Relaxed point defects in HfN2Fe (P3m1)

Each is one defect in a periodic cell, named by the atoms that it adds and removes. Nearby atoms may have rearranged, and its site needn't be the most stable one. Unless it was free, the lattice is the bulk crystal's, which may come from another functional.

One N vacancy (Fe18Hf18N35, net moment 71 μB), relaxed in r2SCAN:
71
Lattice="-9.6442 0 0 4.8221 -8.3521 0 14.4663 -8.3521 10.6105" pbc="T T T"
Hf -1.611 -8.35 0.103
Hf 1.607 -8.348 0.102
Hf 4.826 -8.35 0.103
Hf -3.215 -5.573 0.103
Hf -0.002 -5.569 0.071
Hf 3.217 -5.569 0.071
Hf -4.826 -2.786 0.102
Hf -1.604 -2.786 0.102
Hf 1.607 -2.781 0.071
N -4.834 -6.489 1.123
N -1.596 -6.489 1.123
N 1.607 -6.486 1.109
N -6.439 -3.717 1.109
N -3.215 -3.713 1.111
N 0.009 -3.717 1.109
N -8.037 -0.941 1.123
N -4.823 -0.927 1.111
N -1.606 -0.927 1.111
Fe -0.002 -9.279 2.998
Fe 3.217 -9.279 2.998
Fe 6.429 -8.96 2.992
Fe -1.885 -6.656 2.992
Fe 5.099 -6.656 2.992
Fe 1.607 -6.578 2.993
Fe -3.215 -3.715 2.998
Fe -0.071 -3.671 2.993
Fe 3.286 -3.671 2.993
N 1.607 -4.64 4.017
N 1.607 -10.208 4.066
N 4.82 -10.191 4.058
N 8.039 -10.191 4.058
N -0.014 -7.435 4.058
N 3.229 -7.435 4.058
N -1.624 -4.647 4.058
N 4.838 -4.647 4.058
Hf 6.429 -11.129 5.315
Hf -0.006 -5.572 5.315
Hf 3.221 -5.572 5.315
Hf 3.221 -11.14 5.4
Hf 9.638 -11.14 5.4
Hf 4.765 -8.385 5.443
Hf 8.094 -8.385 5.443
Hf 1.607 -8.345 5.4
Hf 6.429 -5.503 5.443
N 4.831 -12.069 6.391
N 8.028 -12.069 6.391
N 11.252 -12.05 6.428
N 3.203 -9.287 6.428
N 6.429 -9.267 6.387
N 9.656 -9.287 6.428
N 1.607 -6.486 6.391
N 4.834 -6.503 6.387
N 8.025 -6.503 6.387
Fe 9.664 -14.86 8.281
Fe 12.839 -14.86 8.281
Fe 16.074 -14.851 8.277
Fe 8.04 -12.063 8.277
Fe 11.252 -12.071 8.322
Fe 14.464 -12.063 8.277
Fe 6.429 -9.258 8.281
Fe 9.638 -9.277 8.322
Fe 12.865 -9.277 8.322
N 6.429 -12.992 9.347
N 9.647 -12.993 9.363
N 12.856 -12.993 9.363
N 4.821 -10.205 9.363
N 8.038 -10.205 9.363
N 11.252 -10.208 9.373
N 3.217 -7.426 9.363
N 6.429 -7.424 9.368
N 9.642 -7.426 9.363
